Relaxed structures from a DFT study of B on Ga's site next to interstitial H in GaAs (F-43m)

They can include metastable forms, forms that only their symmetry keeps from distorting, and reference structures, such as a clean host or a free molecule. Many lattices were held, and may come from another functional. Learned potentials proposed many of the starting structures, and made any amorphous part.

A supercell with the defect (108 As, 1 B, 107 Ga and 1 H atoms, charge -1), relaxed in r2SCAN:
217
Lattice="0 0 -17.0037 17.0042 0 0 0 -17.0043 0" pbc="T T T"
Ga 8.499 -14.175 -17.001
Ga 14.248 -14.243 -16.978
Ga 5.666 -11.339 -16.995
Ga 2.83 -8.506 -17.001
Ga 2.762 -2.758 -16.982
Ga 14.159 -2.844 -16.973
Ga 2.788 -14.217 -16.882
As 15.661 -1.341 -15.752
As 1.295 -15.705 -15.709
As 7.077 -15.585 -15.586
As 12.749 -15.592 -15.591
As 9.922 -12.756 -15.588
As 15.621 -12.78 -15.565
As 4.258 -12.745 -15.575
As 1.418 -9.925 -15.585
As 7.087 -9.917 -15.585
As 12.76 -9.928 -15.587
As 4.248 -7.081 -15.588
As 9.915 -7.088 -15.587
As 15.587 -7.086 -15.588
As 1.411 -4.253 -15.592
As 12.734 -4.27 -15.586
As 7.075 -4.243 -15.588
As 4.222 -1.381 -15.567
As 9.918 -1.416 -15.588
Ga 8.498 -17.001 -14.174
Ga 14.247 -16.98 -14.241
Ga 2.786 -16.882 -14.218
Ga 0.121 -14.217 -14.216
Ga 5.671 -14.158 -14.158
Ga 11.342 -14.172 -14.171
Ga 14.188 -11.354 -14.18
Ga 2.846 -11.331 -14.157
Ga 8.511 -11.332 -14.169
Ga 0.003 -8.506 -14.174
Ga 5.672 -8.493 -14.17
Ga 11.344 -8.504 -14.175
Ga 2.831 -5.661 -14.172
Ga 8.501 -5.659 -14.175
Ga 14.175 -5.66 -14.173
Ga 0.021 -2.758 -14.242
Ga 5.649 -2.814 -14.181
Ga 11.345 -2.829 -14.173
As 9.922 -15.588 -12.756
As 15.622 -15.565 -12.78
As 12.759 -12.755 -12.755
As 9.926 -9.916 -12.752
As 15.59 -9.922 -12.755
As 1.415 -7.081 -12.756
As 7.088 -7.077 -12.752
As 12.759 -7.083 -12.755
As 4.248 -4.244 -12.756
As 9.921 -4.244 -12.755
As 15.602 -4.201 -12.803
As 1.436 -1.381 -12.782
As 7.08 -1.413 -12.756
As 12.803 -1.4 -12.804
As 4.258 -15.575 -12.746
As 1.429 -12.745 -12.746
As 7.097 -12.746 -12.747
As 4.258 -9.906 -12.746
Ga 14.188 -14.181 -11.353
Ga 17 -5.64 -11.364
Ga 2.822 -2.814 -11.355
Ga 14.178 -2.825 -11.355
Ga 0.001 0.001 -11.356
Ga 11.364 -0.003 -11.365
Ga 5.665 -16.995 -11.339
Ga 2.846 -14.158 -11.332
Ga 8.51 -14.17 -11.331
Ga 0.009 -11.339 -11.338
Ga 5.673 -11.331 -11.331
Ga 11.345 -11.338 -11.337
Ga 2.834 -8.493 -11.331
Ga 8.505 -8.498 -11.336
Ga 14.175 -8.504 -11.34
Ga 5.666 -5.658 -11.338
Ga 11.337 -5.666 -11.342
Ga 8.5 -2.828 -11.34
As 1.418 -15.585 -9.926
As 7.087 -15.586 -9.917
As 12.76 -15.588 -9.928
As 9.926 -12.752 -9.916
As 15.59 -12.755 -9.923
As 4.257 -12.746 -9.907
As 1.419 -9.917 -9.917
As 7.089 -9.915 -9.915
As 12.758 -9.919 -9.918
As 4.252 -7.077 -9.916
As 9.921 -7.082 -9.919
As 15.591 -7.077 -9.932
As 1.416 -4.243 -9.929
As 7.085 -4.245 -9.919
As 12.757 -4.247 -9.931
As 4.248 -1.413 -9.923
As 9.927 -1.411 -9.932
As 15.59 -1.414 -9.925
Ga 2.829 -17.001 -8.505
Ga 0.003 -14.175 -8.505
Ga 5.672 -14.17 -8.494
Ga 11.344 -14.175 -8.503
Ga 2.834 -11.332 -8.493
Ga 8.506 -11.336 -8.498
Ga 14.175 -11.341 -8.503
Ga 0 -8.504 -8.504
Ga 5.668 -8.498 -8.499
Ga 11.339 -8.503 -8.502
Ga 2.829 -5.659 -8.503
Ga 8.501 -5.665 -8.503
Ga 14.17 -5.668 -8.511
Ga -0.001 -2.832 -8.506
Ga 5.663 -2.828 -8.504
Ga 11.337 -2.833 -8.511
Ga 8.501 0 -8.503
Ga 14.173 -0.001 -8.506
As 4.248 -15.588 -7.082
As 9.916 -15.588 -7.087
As 15.587 -15.588 -7.086
As 1.416 -12.756 -7.082
As 7.088 -12.752 -7.078
As 12.759 -12.756 -7.083
As 4.252 -9.915 -7.078
As 9.922 -9.919 -7.082
As 15.592 -9.932 -7.076
As 1.417 -7.088 -7.088
As 7.085 -7.082 -7.083
As 12.755 -7.086 -7.086
As 15.584 -4.252 -7.091
As 4.249 -4.244 -7.083
As 9.918 -4.249 -7.086
As 1.416 -1.417 -7.086
As 7.072 -1.411 -7.077
As 12.751 -1.419 -7.09
Ga 2.832 -14.172 -5.662
Ga 8.501 -14.176 -5.66
Ga 14.176 -14.174 -5.658
Ga 5.667 -11.338 -5.659
Ga 11.338 -11.343 -5.666
Ga 2.829 -8.504 -5.66
Ga 8.502 -8.503 -5.665
Ga 14.171 -8.512 -5.667
Ga 5.662 -5.666 -5.666
Ga 11.336 -5.668 -5.668
Ga 16.998 -5.678 -5.677
Ga 2.83 -2.829 -5.659
Ga 8.493 -2.833 -5.667
Ga 14.171 -2.833 -5.67
Ga 11.329 -0.006 -5.675
Ga 16.991 -0.014 -5.664
Ga 17.001 -11.366 -5.639
Ga 5.639 -0.003 -5.64
As 1.412 -15.592 -4.255
As 12.738 -15.587 -4.266
As 15.585 -7.091 -4.253
As 1.417 -4.269 -4.27
As 12.751 -4.253 -4.252
As 9.913 -1.419 -4.253
As 15.579 -1.424 -4.251
As 7.076 -15.588 -4.244
As 4.249 -12.755 -4.245
As 9.921 -12.756 -4.245
As 15.604 -12.805 -4.2
As 1.416 -9.928 -4.244
As 7.085 -9.919 -4.246
As 12.758 -9.932 -4.246
As 4.249 -7.083 -4.245
As 9.918 -7.086 -4.249
As 7.072 -4.247 -4.247
As 4.199 -1.401 -4.2
Ga 2.763 -16.98 -2.756
Ga 14.165 -16.971 -2.839
Ga 0.026 -14.243 -2.756
Ga 5.65 -14.181 -2.816
Ga 11.346 -14.174 -2.828
Ga 2.824 -11.354 -2.816
Ga 14.18 -11.357 -2.824
Ga 8.501 -11.341 -2.828
Ga -0.001 -8.507 -2.831
Ga 5.664 -8.504 -2.829
Ga 11.337 -8.512 -2.833
Ga 2.831 -5.66 -2.829
Ga 8.493 -5.668 -2.834
Ga 14.171 -5.672 -2.833
Ga 0.03 -2.844 -2.844
Ga 5.649 -2.825 -2.826
Ga 11.334 -2.833 -2.832
Ga 8.498 -0.001 -2.831
As 4.224 -15.565 -1.382
As 9.918 -15.588 -1.417
As 1.439 -12.779 -1.383
As 7.081 -12.755 -1.414
As 12.804 -12.805 -1.4
As 4.249 -9.922 -1.414
As 9.928 -9.933 -1.412
As 15.59 -9.925 -1.414
As 1.416 -7.086 -1.417
As 7.072 -7.077 -1.413
As 12.751 -7.091 -1.419
As 9.913 -4.252 -1.42
As 15.578 -4.251 -1.426
As 4.2 -4.201 -1.402
As 7.079 -1.414 -1.414
As 12.753 -1.424 -1.425
As 15.672 -15.751 -1.333
As 1.251 -1.341 -1.343
H 15.69 -1.318 -1.314
B 16.385 -0.624 -0.618
Ga 0.001 -11.357 0.002
Ga 11.365 -11.366 -0.003
Ga 8.5 -8.505 0
Ga 14.173 -8.507 -0.001
Ga 11.326 -5.678 -0.006
Ga 16.991 -5.665 -0.013
Ga 5.639 -5.64 -0.004
Ga 8.497 -2.832 -0.001
Ga 5.648 0.001 0.001
Ga 11.34 -0.014 -0.013
